Relaxed crystal structures

TlCrHfSe4 (P2/m), relaxed in r2SCAN:
{"group": "P2/m", "cell": {"a": 6.43, "b": 3.781, "c": 7.999, "beta": 91.16}, "sites": [["Tl", "1a", 0, 0, 0], ["Cr", "1c", 0, 0, 0.5], ["Hf", "1h", 0.5, 0.5, 0.5], ["Se", "2m", 0.3318, 0, 0.6893], ["Se", "2n", 0.1496, 0.5, 0.3188]]}

TlCrCl3 (C2/c), relaxed in r2SCAN:
{"group": "C2/c", "cell": {"a": 6.982, "b": 11.892, "c": 6.292, "beta": 94.42}, "sites": [["Tl", "4e", 0, 0.3402, 0.75], ["Cr", "4a", 0, 0, 0], ["Cl", "4e", 0, 0.1544, 0.25], ["Cl", "8f", 0.2522, -0.0841, 0.3224]]}

TlCrO3 (R3c), relaxed in r2SCAN:
{"group": "R3c", "cell": {"a": 5.391, "c": 13.314}, "sites": [["Tl", "6a", 0, 0, 0.287], ["Cr", "6a", 0, 0, 0.0266], ["O", "18b", 0.0696, 0.3388, 0.1065]]}

Tl2CrVCl6 (C2/m), relaxed in r2SCAN:
{"group": "C2/m", "cell": {"a": 12.214, "b": 6.879, "c": 6.104, "beta": 94.41}, "sites": [["Tl", "4i", 0.3225, 0, 0.7523], ["Cr", "2a", 0, 0, 0], ["V", "2c", 0, 0, 0.5], ["Cl", "4i", 0.173, 0, 0.3142], ["Cl", "8j", -0.0751, 0.2415, 0.2273]]}

TlCrF3 (I4/mcm), relaxed in r2SCAN:
{"group": "I4/mcm", "cell": {"a": 6.199, "c": 7.976}, "sites": [["Tl", "4a", 0, 0, 0.25], ["Cr", "4d", 0, 0.5, 0], ["F", "4b", 0, 0.5, 0.25], ["F", "8h", 0.2243, 0.7243, 0]]}

Tl2CrTiCl6 (C2/m), relaxed in r2SCAN:
{"group": "C2/m", "cell": {"a": 12.193, "b": 6.936, "c": 6.171, "beta": 95.37}, "sites": [["Tl", "4i", 0.3225, 0, 0.7635], ["Cr", "2a", 0, 0, 0], ["Ti", "2c", 0, 0, 0.5], ["Cl", "4i", 0.1752, 0, 0.32], ["Cl", "8j", -0.0775, 0.2408, 0.2174]]}

Tl2CrNbCl6 (C2/m), relaxed in r2SCAN:
{"group": "C2/m", "cell": {"a": 12.451, "b": 6.897, "c": 6.122, "beta": 94.29}, "sites": [["Tl", "4i", 0.3192, 0, 0.7527], ["Cr", "2a", 0, 0, 0], ["Nb", "2c", 0, 0, 0.5], ["Cl", "4i", 0.177, 0, 0.3108], ["Cl", "8j", -0.0799, 0.2431, 0.2145]]}

TlCrOF2 (P4/mmm), relaxed in r2SCAN:
{"group": "P4/mmm", "cell": {"a": 4.11, "c": 3.829}, "sites": [["Tl", "1d", 0.5, 0.5, 0.5], ["Cr", "1a", 0, 0, 0], ["F", "2f", 0, 0.5, 0], ["O", "1b", 0, 0, 0.5]]}

TlCrI3 (C2/c), relaxed in r2SCAN:
{"group": "C2/c", "cell": {"a": 7.831, "b": 13.914, "c": 7.191, "beta": 95.6}, "sites": [["Tl", "4e", 0, 0.377, 0.75], ["Cr", "4a", 0, 0, 0], ["I", "4e", 0, 0.1526, 0.25], ["I", "8f", 0.2597, -0.0845, 0.3239]]}
